Relaxed structures from a DFT study of F on As's site in GaAlAs2 (P-4m2)

They can include metastable forms and reference structures, such as a clean host or a free molecule. Learned potentials proposed many of the starting structures, and made any amorphous part.

A periodic cell (Al12As23FGa12, charge +2), relaxed in r2SCAN:
48
Lattice="-4.0142 -8.0284 -5.6691 4.0142 -8.0284 5.6691 -8.0284 4.0142 5.6691" pbc="T T T"
F -3.626 -6.06 -3.805
Al -2.037 -10.027 -2.854
Al -2.166 -6.039 -2.857
Al -6.313 -6.039 -2.612
As -2.081 -12.059 -1.443
As -6.04 -8.082 -1.403
As -2.073 -8.04 -1.44
As -6.041 -3.996 -1.393
As -2.077 -4.033 -1.443
Ga -4.032 -8.04 0.024
Ga -0.051 -8.007 -0.037
Ga -0.052 -4.072 -0.038
Ga -8.064 -4.021 0.045
Ga -4.032 -4.041 0.031
As -4.056 -10.047 1.429
As -8.064 -6.045 1.413
As -4.039 -6.044 1.43
As -0.04 -6.039 1.422
As -8.145 -2.022 1.448
As -4.091 -2.033 1.43
As -0.046 -10.011 1.455
As -0.069 -2.072 1.451
Al -6.085 -10.049 2.802
Al -2.072 -10.041 2.844
Al -6.053 -6.021 2.816
Al -2.039 -6.039 2.845
Al -6.109 -2.033 2.836
Al -2.098 -2.04 2.836
As -6.011 -12.052 4.217
As -6.01 -8.056 4.229
As 1.935 -8.037 4.235
As -6.07 -4.036 4.238
As -2.05 -4.035 4.247
As -6.062 -0.024 4.234
As -2.054 -8.045 4.254
Ga -8.053 -7.677 5.419
Ga -8.053 3.632 5.425
Ga -4.034 -8.056 5.706
Ga -0.063 -8.085 5.68
Ga -4.063 -4.038 5.653
Ga -0.059 -3.996 5.676
Ga -4.074 -0.017 5.671
As -0.011 -6.039 7.047
As -4.034 -6.032 7.077
As -4.056 -2.033 7.065
Al -6.029 -6.056 8.487
Al -2.032 -6.06 8.489
Al -6.042 -2.02 8.468

A periodic cell (Al12As23FGa12, charge +2), relaxed in r2SCAN:
48
Lattice="-4.0142 -8.0284 -5.6691 4.0142 -8.0284 5.6691 -8.0284 4.0142 5.6691" pbc="T T T"
F -4.596 -6.364 -4.047
Al -5.94 -6.109 -2.94
As -5.961 -4.07 -1.516
As -2.045 -12.005 -1.443
As -6.009 -8.024 -1.433
As -2.012 -8.04 -1.388
As -2.003 -3.953 -1.408
Ga -4.036 -12.009 0.027
Ga -8.009 -8.007 -0.01
Ga -4.042 -8.002 0.024
Ga -7.963 -4.051 -0.044
Ga -4.034 -4.01 0
As -4.009 -10.01 1.427
As -8.001 -6.009 1.408
As -3.99 -6 1.418
As 0.013 -5.985 1.433
As -7.98 -2.002 1.354
As -4.002 -1.999 1.404
As 0.014 -9.984 1.476
As -0.012 -1.993 1.473
Al -6.028 -10.009 2.813
Al -10 -5.974 2.798
Al -5.993 -5.97 2.813
Al -1.997 -6.013 2.841
Al -5.986 -1.976 2.833
Al -2.029 -10.035 2.853
Al -2.036 -2.011 2.866
Al -9.64 -1.992 3.086
As -5.964 -8.001 4.23
As -2.006 -8.023 4.241
As 1.966 -7.98 4.245
As -6.009 -3.984 4.238
As -1.998 -4.017 4.247
As -6 0.034 4.241
As -6.013 -11.979 4.278
Ga -8.017 -7.602 5.392
Ga -8.071 3.835 5.564
Ga -3.979 -7.963 5.691
Ga -0.034 -8.01 5.692
Ga -7.988 -3.962 5.679
Ga -4.002 -3.984 5.656
Ga -7.985 0.024 5.678
As -3.97 -5.971 7.092
As 0.028 -5.997 7.086
As -4 -1.983 7.073
Al -5.957 -5.987 8.489
Al -1.974 -5.983 8.519
Al -5.984 -1.972 8.477

A periodic cell (Al12As23FGa12, charge +2), relaxed in r2SCAN:
48
Lattice="-4.0142 -8.0284 -5.6691 4.0142 -8.0284 5.6691 -8.0284 4.0142 5.6691" pbc="T T T"
Al -5.91 -5.878 -2.995
As -5.905 -7.931 -1.571
As -2.03 -12.082 -1.444
As -1.972 -8.11 -1.409
As -5.982 -3.998 -1.445
As -1.992 -4.01 -1.4
Ga -7.931 -8.019 -0.108
Ga -0.071 -11.95 -0.032
Ga -4.008 -8.029 -0.011
Ga -7.965 -4.089 -0.004
Ga -4.021 -4.058 0.026
As -3.993 -10.039 1.395
As -7.963 -6.078 1.39
As -3.99 -6.061 1.435
As 0.039 -6.068 1.412
As 0.045 -2.075 1.437
As -7.959 -2.041 1.36
As -3.975 -2.025 1.387
F -0.589 -13.549 1.516
As 0.014 -10.066 1.472
Al -6.006 -10.054 2.791
Al -9.947 -6.062 2.795
Al -1.973 -6.008 2.822
Al -5.957 -2.06 2.82
Al -1.993 -1.981 2.813
Al -2.018 -10.007 2.852
Al -5.999 -6.09 2.859
Al -9.587 -2.041 3.109
As -5.931 -12.078 4.191
As -1.992 -8.006 4.235
As 2.006 -8.044 4.195
As -5.988 -4.067 4.229
As -1.994 -3.989 4.205
As -5.965 -0.039 4.2
As -6.031 -8.121 4.309
Ga -7.981 3.564 5.347
Ga -3.981 -4.027 5.641
Ga -0.028 -4.012 5.648
Ga 0.006 -8.051 5.658
Ga -3.982 -8.017 5.667
Ga -7.96 -4.063 5.671
Ga -7.945 -0.071 5.652
As 0.065 -6.027 7.033
As -3.954 -1.997 7.01
As -3.957 -6.026 7.072
Al -5.943 -2.014 8.436
Al -5.956 -6.064 8.461
Al -1.929 -6.079 8.45

A periodic cell (Al12As23FGa12), relaxed in r2SCAN:
48
Lattice="-4.0142 -8.0284 -5.6691 4.0142 -8.0284 5.6691 -8.0284 4.0142 5.6691" pbc="T T T"
Al -2.448 -5.891 -3.128
F -4.304 -6.187 -3.034
Al -1.994 -10.064 -2.795
Al -6.069 -6.061 -2.595
As -2.082 -7.942 -1.573
As -2.111 -3.997 -1.526
As -1.855 -12.082 -1.359
As -6.056 -3.972 -1.378
As -6.094 -8.11 -1.336
Ga -0.082 -4.036 -0.093
Ga -3.921 -12.061 -0.039
Ga -3.996 -8.044 -0.025
Ga -8.066 -3.991 0.028
Ga -4.027 -3.998 0.001
As 0.016 -10.096 1.329
As -3.963 -10.054 1.382
As -8.058 -6.026 1.404
As -4.017 -6.023 1.392
As -0.01 -6.035 1.366
As -8.2 -1.983 1.416
As -4.074 -2.007 1.433
As -0.021 -2.006 1.428
Al -5.985 -10.003 2.762
Al -1.954 -10.047 2.796
Al -6.03 -6.021 2.794
Al -2.002 -6.027 2.799
Al 1.992 -5.989 2.819
Al -6.134 -2.004 2.807
Al -2.058 -2.017 2.838
As -5.977 -12.036 4.161
As -5.979 -8.025 4.175
As -1.96 -8.034 4.211
As 1.984 -8.017 4.22
As -6.037 -4.013 4.197
As -1.961 -4.037 4.226
As -6.063 0.005 4.215
Ga -3.988 -8.056 5.598
Ga -8.09 -4.028 5.564
Ga -4.006 -4.018 5.62
Ga 0.009 -8.045 5.681
Ga -4.096 -0.039 5.706
Ga -7.766 -8.395 5.873
As -3.984 -6.033 7.03
As 0.115 -6.033 7.098
As -4.032 -2.049 7.088
Al -6.024 -5.996 8.427
Al -1.968 -6.044 8.438
Ga -3.979 -4.201 11.133

A periodic cell (Al12As23FGa12), relaxed in r2SCAN:
48
Lattice="-4.0142 -8.0284 -5.6691 4.0142 -8.0284 5.6691 -8.0284 4.0142 5.6691" pbc="T T T"
F -4.804 -6.736 -4.017
Al -6.053 -6.219 -2.879
As -2.05 -7.855 -1.598
As -5.939 -4.12 -1.527
As -1.985 -3.957 -1.471
As -6.03 -8.099 -1.357
As -1.75 -12.055 -1.232
Ga -3.896 -12.038 -0.014
Ga -3.954 -8.017 -0.024
Ga -7.945 -4.039 -0.033
Ga -3.975 -4.031 -0.033
Ga -0.022 -0.188 0.001
Ga -8.019 -8.041 0.056
As -3.945 -10.03 1.409
As 0.057 -9.992 1.378
As -7.976 -6.014 1.435
As -3.964 -6.018 1.416
As 0.068 -6.011 1.434
As -7.966 -2.001 1.362
As -3.987 -2.024 1.405
As 0.057 -2.063 1.527
Al -10.171 -1.725 2.461
Al -1.927 -10.074 2.804
Al -5.954 -9.991 2.837
Al -5.966 -6.004 2.844
Al -1.951 -6.027 2.822
Al -5.99 -1.986 2.829
Al -9.927 -6.029 2.939
Al -2.009 -2.047 2.871
As -1.925 -8.051 4.201
As -5.93 -8.005 4.25
As -5.974 -3.985 4.233
As -5.983 0.02 4.249
As -6.009 -11.987 4.3
As 2.021 -7.972 4.295
As -1.939 -4.049 4.264
Ga -3.908 -8.022 5.619
Ga -8.047 -3.947 5.57
Ga -8.002 -0.014 5.647
Ga 0.004 -8.025 5.699
Ga -3.966 -4.008 5.679
Ga -7.59 -8.278 6.097
As -3.981 -6.018 7.086
As -0.024 -6.009 7.101
As -3.97 -2.019 7.123
Al -2.012 -5.987 8.536
Al -5.997 -5.933 8.499
Al -5.948 -1.925 8.564

A periodic cell (Al12As23FGa12), relaxed in r2SCAN:
48
Lattice="-4.0142 -8.0284 -5.6691 4.0142 -8.0284 5.6691 -8.0284 4.0142 5.6691" pbc="T T T"
Ga -4.373 -7.739 -5.23
Al -5.826 -6.32 -3.217
As -5.94 -4.224 -1.66
As -6.015 -8.105 -1.504
As -2.021 -7.949 -1.538
As -1.984 -12.046 -1.421
As -1.944 -3.966 -1.429
Ga -7.995 -4.085 -0.167
Ga -4.021 -8.054 -0.073
Ga -4.022 -4.053 -0.104
As -4.003 -6.045 1.348
As -7.923 -2.064 1.317
As -3.989 -2.048 1.341
As -4.026 -10.062 1.378
As 0.023 -9.971 1.415
As -8.005 -6.035 1.361
As 0.02 -5.995 1.392
As 0.006 -1.997 1.431
F 0.881 -13.385 1.613
Al -9.91 -1.857 2.719
Al -6.026 -10.094 2.836
Al -2.018 -10.128 2.782
Al -2.008 -6.075 2.776
Al -10.009 -5.995 2.795
Al -5.998 -6.009 2.767
Al -2.002 -2.115 2.813
Al -5.964 -2.004 2.78
As -2.027 -8.096 4.166
As -5.942 -8.03 4.189
As -2.008 -4.102 4.222
As -5.997 -4.012 4.196
As -5.998 0.002 4.209
As 1.996 -8 4.256
As -6.199 -11.969 4.409
Ga -7.936 -7.774 5.514
Ga -0.056 -8.041 5.61
Ga -8.029 -3.947 5.58
Ga -3.987 -0.018 5.623
Ga -3.96 -8.034 5.664
Ga -0.009 -4.058 5.662
Ga -4.005 -4.037 5.65
Ga -7.982 0.042 5.656
As -0.029 -6.054 7.08
As -3.988 -6.024 7.084
As -3.999 -2.023 7.056
Al -5.979 -5.983 8.509
Al -5.998 -2.018 8.48
Al -2.029 -5.939 8.586

A periodic cell (Al12As23FGa12, charge -2), relaxed in r2SCAN:
48
Lattice="-4.0142 -8.0284 -5.6691 4.0142 -8.0284 5.6691 -8.0284 4.0142 5.6691" pbc="T T T"
Al -5.569 -5.756 -3.275
F -3.751 -6.062 -2.816
Al -1.97 -6.053 -2.6
As -5.964 -7.878 -1.631
As -2.06 -12.055 -1.479
As -6.005 -4.016 -1.506
As -1.949 -8.126 -1.365
As -1.968 -3.962 -1.364
Ga -4.058 -8.056 -0.067
Ga -8.049 -4.053 -0.096
Ga -4.054 -4.011 -0.008
Ga 0.01 -15.602 0.143
Ga -0.505 -12.359 0.426
As 0.008 -10.057 1.437
As -4.036 -10.048 1.381
As -8.036 -6.053 1.358
As -4.087 -6.066 1.414
As -0.02 -6.005 1.394
As -8.159 -2.047 1.405
As -4.05 -1.986 1.381
As 0.009 -1.902 1.374
Al -6.03 -10.063 2.838
Al -2.008 -9.991 2.818
Al -10.053 -6.042 2.781
Al -2.052 -6.021 2.792
Al -6.081 -2.039 2.781
Al -1.994 -1.956 2.784
Al -6.102 -6.147 2.884
As -6.056 -12.1 4.188
As -2.092 -8.005 4.235
As 2.043 -8.032 4.196
As -6.042 -4.056 4.2
As -2.061 -3.992 4.174
As -6.017 -0.034 4.195
As -6.269 -8.138 4.374
Ga -3.938 0 5.536
Ga -4.153 -8.047 5.63
Ga 0.001 -8.009 5.57
Ga -4.034 -4.024 5.635
Ga -0.058 -4.047 5.6
Ga -7.984 -4.053 5.708
Ga -7.977 0.08 5.704
As 0.114 -6.037 7.034
As -4.014 -1.998 7.025
As -3.996 -6.043 7.058
Al -1.927 -6.048 8.438
Al -6.014 -6.007 8.489
Al -6.046 -2.023 8.465

A periodic cell (Al24As47FGa24, charge +1, atomic moments summing to 0.4 μB), relaxed in r2SCAN:
96
Lattice="8.0284 0 -11.3381 4.0142 12.0426 -5.6691 8.0284 4.0142 11.3381" pbc="T T T"
As 10.046 8.026 -12.771
As 10.065 12.022 -12.743
As 14.021 12.013 -12.729
Ga 12.04 8.029 -11.329
Ga 12.038 12.016 -11.278
As 8.05 10.038 -9.953
As 8.043 6.005 -9.945
As 12.063 6.02 -9.914
As 12.035 10.019 -9.877
As 16.046 14.058 -9.931
F 8.034 1.952 -8.866
Al 6.044 6.029 -8.53
Al 10.04 6.03 -8.524
Al 10.016 10.037 -8.488
Al 14.056 10.035 -8.493
Al 6.224 2.008 -8.392
Al 9.849 2.002 -8.384
As 6.058 4.044 -7.079
As 10.004 4.045 -7.077
As 6.033 8.03 -7.102
As 10.026 8.024 -7.093
As 14.058 8.022 -7.098
As 6.074 12.044 -7.145
As 14.041 12.049 -7.089
As 10.008 12.054 -7.08
Ga 12.041 4.017 -5.685
Ga 8.032 8.027 -5.663
Ga 12.042 8.028 -5.686
Ga 16.055 12.044 -5.689
Ga 12.026 12.054 -5.675
Ga 8.03 4.047 -5.616
Ga 8.026 12.046 -5.629
As 4.027 2.014 -4.264
As 4.024 6.021 -4.253
As 12.033 6.023 -4.261
As 12.041 10.04 -4.266
As 16.066 10.04 -4.274
As 8.031 2.016 -4.227
As 8.03 6.047 -4.206
As 4.014 10.029 -4.225
As 8.037 10.033 -4.237
As 16.037 14.043 -4.246
As 11.981 14.056 -4.243
Al 14.057 6.048 -2.884
Al 14.056 10.046 -2.872
Al 6.017 2.014 -2.827
Al 10.043 2.016 -2.82
Al 6.013 6.02 -2.812
Al 10.05 6.028 -2.813
Al 6.044 10.026 -2.825
Al 10.054 10.026 -2.831
Al 14.012 14.046 -2.847
Al 18.034 14.046 -2.834
As 2.025 4.016 -1.461
As 14.008 4.025 -1.472
As 14.05 8.039 -1.465
As 6.01 4.011 -1.401
As 10.051 4.023 -1.398
As 6.021 8.031 -1.406
As 10.062 8.03 -1.4
As 10.022 12.045 -1.436
As 14.05 12.04 -1.442
Ga 16.066 8.016 -0.062
Ga 3.99 4.01 0.005
Ga 8.027 4.019 0.006
Ga 12.051 4.018 0.035
Ga 8.046 8.03 0.003
Ga 12.086 8.025 0
Ga 8.032 12.044 -0.005
Ga 12.043 12.042 -0.028
Ga 16.059 12.033 -0.029
As 8.097 6.028 1.425
As 12.249 6.027 1.448
As 8.026 10.044 1.419
As 12.058 10.043 1.407
As 12.055 14.054 1.393
As 3.82 2.014 1.452
Al 5.922 2.005 2.818
Al 6.061 6.021 2.819
Al 10.147 6.028 2.809
Al 10.047 10.038 2.811
Al 10.039 14.028 2.785
Al 14.071 14.02 2.784
As 6.011 4.011 4.228
As 10.051 4.022 4.217
As 10.062 8.032 4.222
As 10.038 12.048 4.228
Ga 12.049 15.714 5.377
Ga 8.034 4.013 5.628
Ga 12.04 4.025 5.65
Ga 8.045 8.03 5.638
Ga 12.048 12.019 5.639
Ga 12.05 8.029 5.651
As 8.032 6.02 7.053
Al 10.034 6.042 8.453
Al 10.035 10.045 8.477

A periodic cell (Al12As23FGa12, charge +2), relaxed in HSE06:
48
Lattice="-4.0142 -8.0284 -5.6691 4.0142 -8.0284 5.6691 -8.0284 4.0142 5.6691" pbc="T T T"
F -4.017 -6.006 -3.309
Al -5.825 -6.011 -2.707
Al -2.214 -6.017 -2.73
As -2.06 -12.041 -1.49
As -2.047 -8.056 -1.421
As -5.985 -8.048 -1.408
As -6 -3.982 -1.383
As -2.045 -3.979 -1.425
Ga -4.007 -12.036 0.031
Ga -4.012 -8.056 0.048
Ga -8.032 -4.015 0.029
Ga -4.012 -3.978 0.05
As 0.009 -10.003 1.434
As -8.029 -6.034 1.395
As -3.984 -6.019 1.412
As -0.01 -6.022 1.416
As -8.232 -2.006 1.437
As -0.048 -2.045 1.431
As -3.999 -10.05 1.452
As -4.09 -1.997 1.464
Al -6.051 -10.04 2.776
Al -10.037 -5.995 2.777
Al -6.005 -5.997 2.781
Al -6.149 -2.016 2.827
Al -2.07 -2.008 2.85
Al -2.006 -10.029 2.864
Al -2.005 -6.027 2.854
As -5.957 -12.052 4.178
As -5.96 -8.034 4.189
As 1.949 -8.03 4.177
As -6.03 -4.024 4.22
As -1.976 -4.016 4.243
As -6.032 0.002 4.202
As -1.986 -8.031 4.272
Ga -8.023 -7.575 5.309
Ga -8.026 3.54 5.293
Ga -8.028 -3.972 5.627
Ga -4.004 -4.025 5.623
Ga -8.029 -0.04 5.625
Ga -4.029 0.013 5.621
Ga -3.999 -8.033 5.692
Ga 0.008 -8.043 5.711
As -4.003 -2.006 7.015
As -3.929 -6.015 7.062
As 0.227 -6.021 7.096
Al -1.876 -6.05 8.438
Al -5.955 -6.044 8.437
Al -5.983 -2.005 8.425

A periodic cell (Al12As23FGa12, charge +1, net moment 1 μB), relaxed in HSE06:
48
Lattice="-4.0142 -8.0284 -5.6691 4.0142 -8.0284 5.6691 -8.0284 4.0142 5.6691" pbc="T T T"
F -4.032 -6.007 -3.174
Al -5.836 -6.01 -2.707
Al -2.202 -6.013 -2.728
As -2.04 -12.045 -1.498
As -2.034 -8.058 -1.42
As -6.002 -8.045 -1.398
As -6.01 -3.983 -1.376
As -2.039 -3.969 -1.419
Ga -3.983 -12.051 0.008
Ga -4.01 -8.052 0.038
Ga -8.054 -4.003 0.01
Ga -4.013 -3.975 0.048
As -3.974 -10.054 1.429
As 0.02 -10.085 1.405
As -8.041 -6.023 1.389
As -4.002 -6.019 1.417
As -0.014 -6.021 1.383
As -8.221 -2.004 1.443
As -0.037 -1.963 1.407
As -4.072 -1.985 1.46
Al -6.012 -10.039 2.777
Al -1.976 -10.038 2.85
Al -10.046 -6.001 2.787
Al -6.028 -6.006 2.793
Al -2 -6.026 2.836
Al -6.135 -2.006 2.827
Al -2.04 -2.003 2.846
As -5.981 -12.045 4.174
As -5.973 -8.034 4.179
As 1.963 -8.033 4.174
As -6.034 -4.02 4.219
As -1.973 -4.02 4.24
As -6.033 0.008 4.216
As -1.988 -8.03 4.258
Ga -8.02 -7.925 5.473
Ga -8.028 -4.025 5.641
Ga -4.004 -4.014 5.625
Ga -8.034 0.015 5.639
Ga -4.032 -0.002 5.643
Ga -4.012 -8.041 5.666
Ga 0.019 -8.031 5.688
As -3.941 -6.019 7.05
As -4.009 -2.015 7.049
As 0.205 -6.025 7.105
Al -5.964 -6.036 8.443
Al -1.901 -6.04 8.449
Al -6.022 -2.01 8.437
Ga -4.015 -4.145 11.128

A periodic cell (Al12As23FGa12), relaxed in HSE06:
48
Lattice="-4.0142 -8.0284 -5.6691 4.0142 -8.0284 5.6691 -8.0284 4.0142 5.6691" pbc="T T T"
F -4.02 -5.994 -2.978
Al -2.063 -10.019 -2.903
Al -5.864 -6.004 -2.663
Al -2.175 -6.007 -2.667
As -1.996 -12.062 -1.534
As -6.014 -8.061 -1.389
As -2.016 -8.082 -1.411
As -6.03 -3.959 -1.363
As -2.028 -3.939 -1.398
Ga -3.943 -12.068 -0.051
Ga -4.001 -8.061 0.032
Ga -8.096 -3.992 -0.005
Ga -0.004 -3.895 -0.005
Ga -4.021 -3.957 0.054
As 0.043 -10.307 1.306
As -0.031 -6.026 1.322
As -0.019 -1.741 1.312
As -3.939 -10.081 1.394
As -8.065 -6.017 1.386
As -4.009 -6.019 1.41
As -8.232 -1.989 1.439
As -4.07 -1.961 1.465
Al -1.91 -10.059 2.792
Al -5.96 -10.046 2.754
Al -6.047 -6.022 2.788
Al -1.988 -6.032 2.814
Al -6.144 -2.005 2.828
Al -1.982 -1.982 2.793
As 2.002 -8.033 4.149
As -6.025 -12.032 4.172
As -1.973 -8.052 4.228
As -6.022 -8.049 4.159
As -6.032 -4.032 4.215
As -1.963 -4.008 4.203
As -6.046 0.023 4.209
Ga -8.043 -11.568 5.541
Ga -8.027 -8.537 5.544
Ga -4.033 -8.05 5.609
Ga 0.05 -8.021 5.647
Ga -3.989 -4.013 5.613
Ga -8.019 -4.131 5.661
Ga -4.048 -0.008 5.653
As -3.953 -6.037 7.028
As 0.202 -6.019 7.099
As -4.008 -2.022 7.056
Al -6.001 -6.04 8.411
Al -1.918 -6.017 8.442
Al -6.074 -2.021 8.409

A periodic cell (Al12As23FGa12, charge -1, net moment 1 μB), relaxed in HSE06:
48
Lattice="-4.0142 -8.0284 -5.6691 4.0142 -8.0284 5.6691 -8.0284 4.0142 5.6691" pbc="T T T"
Al -2.6 -5.986 -3.417
F -4.413 -6.024 -2.945
Al -2.025 -10.081 -2.777
Al -6.145 -6.009 -2.548
As -2.086 -7.915 -1.627
As -2.087 -4.09 -1.627
As -1.81 -12.077 -1.316
As -6.09 -8.099 -1.332
As -6.056 -3.916 -1.345
Ga -0.089 -7.992 -0.11
Ga -0.111 -4.021 -0.102
Ga -3.904 -12.034 -0.024
Ga -3.968 -8.019 -0.049
Ga -3.961 -3.965 -0.048
Ga -8.069 -3.943 0.023
Ga -11.777 -3.801 0.211
As -3.955 -10.019 1.39
As 0.049 -10.003 1.38
As -8.073 -6.002 1.412
As -3.987 -5.987 1.371
As 0.03 -6.009 1.388
As -8.203 -1.956 1.437
As -4.047 -1.994 1.432
As 0.006 -2.019 1.4
Al -5.967 -10.021 2.793
Al -1.945 -10.004 2.81
Al -6.014 -5.99 2.765
Al -1.977 -6.002 2.803
Al -6.119 -1.994 2.8
Al -2.005 -2.008 2.819
Al 2.031 -9.969 2.866
Al 2.021 -6.025 2.892
As -5.976 -12.039 4.177
As -5.945 -7.991 4.158
As -1.924 -7.999 4.235
As -6.036 -4.003 4.21
As -1.96 -4.01 4.247
As -6.071 0.014 4.214
As 2.19 -7.993 4.358
Ga -3.964 -8.038 5.618
Ga -4.003 -4.01 5.65
Ga 0.11 -8.032 5.656
Ga -4.101 -0.02 5.711
Ga -7.718 -8.23 5.881
As -3.998 -6.025 7.064
As 0.103 -6.018 7.09
As -4.022 -2.025 7.11
Al -1.966 -6.016 8.455

A periodic cell (Al12As23FGa12, charge -2), relaxed in HSE06:
48
Lattice="-4.0142 -8.0284 -5.6691 4.0142 -8.0284 5.6691 -8.0284 4.0142 5.6691" pbc="T T T"
Al -2.701 -6 -3.639
F -4.446 -6.029 -2.949
Al -2.033 -10.101 -2.746
Al -6.167 -6.008 -2.549
As -2.093 -4.115 -1.652
As -2.093 -7.903 -1.641
As -6.048 -3.914 -1.353
As -1.773 -12.082 -1.28
As -6.099 -8.1 -1.33
Ga -3.958 -8.02 -0.057
Ga -0.115 -7.987 -0.101
Ga -3.943 -3.966 -0.062
Ga -0.135 -4.026 -0.097
Ga -3.888 -12.033 -0.027
Ga -8.072 -3.943 -0.002
Ga -11.668 -3.833 0.342
As -3.966 -10.017 1.394
As 0.051 -9.943 1.405
As -8.081 -5.995 1.41
As -3.981 -5.982 1.366
As 0.042 -6.007 1.389
As -0.004 -2.077 1.426
As -8.222 -1.957 1.406
As -4.058 -1.994 1.425
Al -5.976 -10.019 2.8
Al -1.949 -9.995 2.804
Al -6.009 -5.983 2.753
Al -1.969 -5.999 2.798
Al -6.141 -1.989 2.783
Al -2.017 -2.016 2.82
Al 2.029 -9.955 2.902
Al 2.027 -6.031 2.928
As -5.944 -7.974 4.141
As -5.982 -12.053 4.154
As -1.914 -7.995 4.231
As -6.051 -3.994 4.203
As -6.079 0.011 4.212
As -1.963 -4.013 4.255
As 2.248 -7.996 4.4
Ga -3.963 -8.031 5.601
Ga 0.137 -8.033 5.641
Ga -4.015 -4.012 5.648
Ga -4.11 -0.021 5.715
Ga -7.621 -8.183 5.994
As -4.011 -6.025 7.061
As 0.095 -6.025 7.082
As -4.031 -2.029 7.115
Al -1.97 -6.021 8.442

A periodic cell (Al12As23FGa12, charge +2), relaxed in DD-RSH-CAM:
48
Lattice="-4.0142 -8.0284 -5.6691 4.0142 -8.0284 5.6691 -8.0284 4.0142 5.6691" pbc="T T T"
F -4.017 -6.003 -3.317
Al -5.814 -6.011 -2.716
Al -2.227 -6.017 -2.741
As -2.061 -12.047 -1.493
As -2.052 -8.052 -1.431
As -5.978 -8.046 -1.416
As -5.999 -3.983 -1.395
As -2.044 -3.984 -1.434
Ga -4.009 -12.034 0.03
Ga -8.027 -4.018 0.031
Ga -4.012 -3.974 0.048
Ga -4.011 -8.06 0.052
As 0.014 -10.009 1.438
As -8.031 -6.037 1.406
As -3.981 -6.016 1.412
As -0.013 -6.025 1.427
As -8.24 -2.004 1.439
As -0.048 -2.034 1.433
As -4.001 -10.054 1.465
As -4.099 -1.999 1.478
Al -6.055 -10.042 2.779
Al -10.041 -5.998 2.78
Al -6.001 -6 2.78
Al -6.16 -2.016 2.83
Al -2.069 -2.006 2.847
Al -2.001 -10.028 2.863
Al -2.008 -6.028 2.858
As -5.952 -12.051 4.177
As -5.961 -8.036 4.185
As 1.944 -8.022 4.172
As -6.029 -4.027 4.215
As -1.978 -4.012 4.236
As -6.036 0.007 4.193
As -1.983 -8.034 4.27
Ga -8.023 -7.604 5.325
Ga -8.028 3.567 5.302
Ga -8.031 -3.974 5.626
Ga -4.004 -4.029 5.624
Ga -8.031 -0.04 5.628
Ga -4.028 0.017 5.614
Ga -4 -8.031 5.692
Ga 0.009 -8.047 5.715
As -4.001 -2.002 7.013
As -3.926 -6.017 7.075
As 0.239 -6.018 7.096
Al -5.954 -6.041 8.441
Al -1.865 -6.046 8.436
Al -5.98 -2.003 8.42

A periodic cell (Al12As23FGa12, charge +1, net moment 1 μB), relaxed in DD-RSH-CAM:
48
Lattice="-4.0142 -8.0284 -5.6691 4.0142 -8.0284 5.6691 -8.0284 4.0142 5.6691" pbc="T T T"
F -4.031 -6.004 -3.176
Al -5.826 -6.01 -2.716
Al -2.213 -6.014 -2.737
As -2.038 -12.051 -1.5
As -2.038 -8.054 -1.428
As -5.996 -8.044 -1.407
As -6.01 -3.984 -1.387
As -2.038 -3.974 -1.426
Ga -3.984 -12.049 0.007
Ga -4.008 -8.056 0.042
Ga -8.052 -4.006 0.012
Ga -4.014 -3.971 0.046
As -3.977 -10.058 1.443
As 0.025 -10.093 1.405
As -8.044 -6.027 1.399
As -4 -6.016 1.418
As -0.018 -6.025 1.392
As -8.228 -2.002 1.444
As -0.035 -1.952 1.405
As -4.079 -1.988 1.473
Al -6.017 -10.042 2.782
Al -1.971 -10.037 2.847
Al -10.05 -6.004 2.791
Al -6.026 -6.007 2.792
Al -2.003 -6.027 2.84
Al -6.146 -2.007 2.829
Al -2.037 -2 2.841
As -5.981 -12.047 4.175
As -5.976 -8.035 4.176
As 1.963 -8.028 4.171
As -6.032 -4.023 4.215
As -1.975 -4.015 4.232
As -6.038 0.012 4.207
As -1.983 -8.034 4.255
Ga -8.02 -7.946 5.482
Ga -8.031 -4.027 5.64
Ga -4.003 -4.018 5.626
Ga -8.035 0.015 5.643
Ga -4.032 0.003 5.637
Ga -4.012 -8.039 5.665
Ga 0.022 -8.036 5.692
As -4.006 -2.011 7.048
As -3.94 -6.022 7.062
As 0.214 -6.022 7.106
Al -5.965 -6.036 8.447
Al -1.893 -6.036 8.447
Al -6.019 -2.01 8.434
Ga -4.016 -4.114 11.141

A periodic cell (Al12As23FGa12), relaxed in DD-RSH-CAM:
48
Lattice="-4.0142 -8.0284 -5.6691 4.0142 -8.0284 5.6691 -8.0284 4.0142 5.6691" pbc="T T T"
F -4.018 -5.993 -2.981
Al -2.059 -10.019 -2.906
Al -5.848 -6.004 -2.671
Al -2.191 -6.007 -2.673
As -1.996 -12.061 -1.536
As -6.011 -8.056 -1.396
As -2.018 -8.082 -1.421
As -6.029 -3.964 -1.369
As -2.03 -3.941 -1.406
Ga -3.943 -12.068 -0.046
Ga -4.001 -8.056 0.031
Ga -8.099 -3.992 -0.01
Ga -4.021 -3.962 0.054
As 0.042 -10.309 1.321
As -0.033 -6.027 1.322
As -0.027 -1.738 1.325
As -3.935 -10.075 1.399
As -8.058 -6.015 1.389
As -4.015 -6.019 1.422
As -8.243 -1.994 1.445
As -4.074 -1.966 1.472
Al -5.96 -10.046 2.749
Al -1.914 -10.061 2.799
Al -6.049 -6.027 2.797
Al -1.989 -6.032 2.812
Al -6.151 -2 2.825
Al -1.99 -1.982 2.8
As 1.999 -8.033 4.145
As -6.031 -12.029 4.166
As -6.02 -8.058 4.161
As -1.973 -8.049 4.221
As -6.033 -4.028 4.205
As -1.958 -4.01 4.197
As -6.041 0.023 4.204
Ga -8.046 -11.564 5.549
Ga -8.028 -8.534 5.552
Ga -4.03 -8.054 5.613
Ga -3.989 -4.011 5.605
Ga 0.047 -8.024 5.651
Ga -8.02 -4.136 5.656
Ga -4.044 -0.007 5.652
Ga -8.031 0.125 5.66
As -3.941 -6.034 7.027
As 0.21 -6.02 7.106
As -4.008 -2.024 7.058
Al -5.989 -6.042 8.41
Al -1.913 -6.017 8.444
Al -6.075 -2.02 8.407
